Relaxed crystal structures

K2ZrP2 (Ibam), relaxed in r2SCAN+rVV10:
{"group": "Ibam", "cell": {"a": 7.256, "b": 12.941, "c": 6.734}, "sites": [["K", "8j", 0.1352, 0.3469, 0], ["Zr", "4a", 0, 0, 0.25], ["P", "8j", 0.1905, 0.0991, 0]]}

K2HfP2 (Ibam), relaxed in r2SCAN+rVV10:
{"group": "Ibam", "cell": {"a": 7.261, "b": 12.944, "c": 6.587}, "sites": [["K", "8j", 0.1357, 0.347, 0], ["Hf", "4a", 0, 0, 0.25], ["P", "8j", 0.1905, 0.0993, 0]]}

Rb2TiP2 (Ibam), relaxed in r2SCAN:
{"group": "Ibam", "cell": {"a": 7.359, "b": 13.539, "c": 6.415}, "sites": [["Rb", "8j", 0.1459, 0.3475, 0], ["Ti", "4a", 0, 0, 0.25], ["P", "8j", 0.1707, 0.0928, 0]]}

Rb2HfP2 (Ibam), relaxed in r2SCAN:
{"group": "Ibam", "cell": {"a": 7.557, "b": 13.586, "c": 6.668}, "sites": [["Rb", "8j", 0.1365, 0.3467, 0], ["Hf", "4a", 0, 0, 0.25], ["P", "8j", 0.18, 0.0957, 0]]}

Cs2SnP2 (C2/c), relaxed in r2SCAN+rVV10:
{"group": "I2/a", "cell": {"a": 6.738, "b": 7.576, "c": 14.276, "beta": 95.33}, "sites": [["Cs", "8f", -0.0238, 0.1535, 0.3501], ["Sn", "4e", 0.25, -0.0014, 0], ["P", "8f", 0.02, 0.1728, 0.0973]]}
